Relaxed structures from a DFT study of gaseous Ta(NMe2)5; name: pentakis(dimethylamido)tantalum (PDMAT)

They can include metastable forms and fragments. An ion may have rearranged or come apart. Learned potentials proposed many of the starting structures.

The cation of Ta(NMe2)5 (10 C, 30 H, 5 N and 1 Ta atoms, charge +1, doublet), relaxed in ωB97X-D3(BJ):
46
pbc="F F F"
Ta 0.034 0.201 -0.083
C 1.9 2.591 0.731
N 0.896 1.974 -0.118
C 0.464 2.865 -1.193
H 2.796 2.869 0.146
H 2.206 1.902 1.528
H 1.511 3.514 1.198
H -0.297 2.38 -1.824
H 0.024 3.792 -0.786
H 1.313 3.143 -1.841
C -1.788 -2.239 1.228
N -0.799 -1.946 0.218
C -0.054 -3.112 -0.194
H -2.273 -1.319 1.574
H -1.323 -2.759 2.085
H -2.552 -2.923 0.815
H -0.734 -3.838 -0.676
H 0.387 -3.619 0.684
H 0.74 -2.836 -0.896
C 2.328 -1.048 1.417
N 1.038 -0.382 1.502
C 0.565 -0.161 2.859
H 3.106 -0.473 1.949
H 2.285 -2.057 1.865
H 2.64 -1.154 0.366
H -0.396 0.376 2.851
H 0.419 -1.118 3.391
H 1.288 0.441 3.437
C 1.933 -0.063 -2.414
N 0.631 -0.418 -1.856
C -0.202 -1.126 -2.819
H 1.819 0.561 -3.319
H 2.497 -0.97 -2.697
H 2.531 0.501 -1.685
H -1.167 -1.411 -2.377
H 0.293 -2.049 -3.172
H -0.407 -0.496 -3.702
C -2.167 2 0.94
N -1.824 0.817 0.154
C -2.981 0.27 -0.543
H -1.275 2.416 1.428
H -2.607 2.785 0.3
H -2.904 1.747 1.723
H -3.784 0 0.167
H -3.396 1.004 -1.255
H -2.714 -0.634 -1.107

The anion of Ta(NMe2)5 (10 C, 30 H, 5 N and 1 Ta atoms, charge -1, doublet), relaxed in ωB97X-D3(BJ):
46
pbc="F F F"
Ta -0.033 -0.016 -0.08
C 1.275 -2.764 0.832
N 1.009 -1.86 -0.257
C 1.276 -2.512 -1.514
H 2.352 -3.053 0.913
H 0.973 -2.32 1.791
H 0.711 -3.721 0.724
H 1.012 -1.853 -2.357
H 2.35 -2.789 -1.634
H 0.706 -3.464 -1.641
C -2.292 2.011 -0.965
N -1.158 1.787 -0.106
C -0.735 3.031 0.484
H -3.187 2.378 -0.408
H -2.584 1.079 -1.475
H -2.097 2.778 -1.753
H -0.53 3.808 -0.289
H 0.195 2.895 1.055
H -1.496 3.475 1.171
C 2.558 0.374 -1.774
N 1.181 0.772 -1.581
C 0.874 1.882 -2.45
H 2.834 -0.428 -1.077
H 3.251 1.229 -1.607
H 2.755 0.009 -2.808
H 1.014 1.618 -3.523
H -0.162 2.213 -2.316
H 1.534 2.759 -2.257
C 0.011 1.013 2.855
N 0.732 0.361 1.788
C 2.066 0.011 2.216
H -1.005 1.281 2.53
H -0.083 0.351 3.745
H 0.51 1.945 3.21
H 2.074 -0.669 3.099
H 2.646 0.914 2.513
H 2.615 -0.486 1.405
C -2.999 -0.591 0.698
N -1.819 -1.087 0.023
C -2.033 -2.455 -0.38
H -2.835 0.428 1.072
H -3.893 -0.571 0.033
H -3.267 -1.237 1.564
H -2.257 -3.117 0.488
H -1.15 -2.86 -0.885
H -2.9 -2.55 -1.074
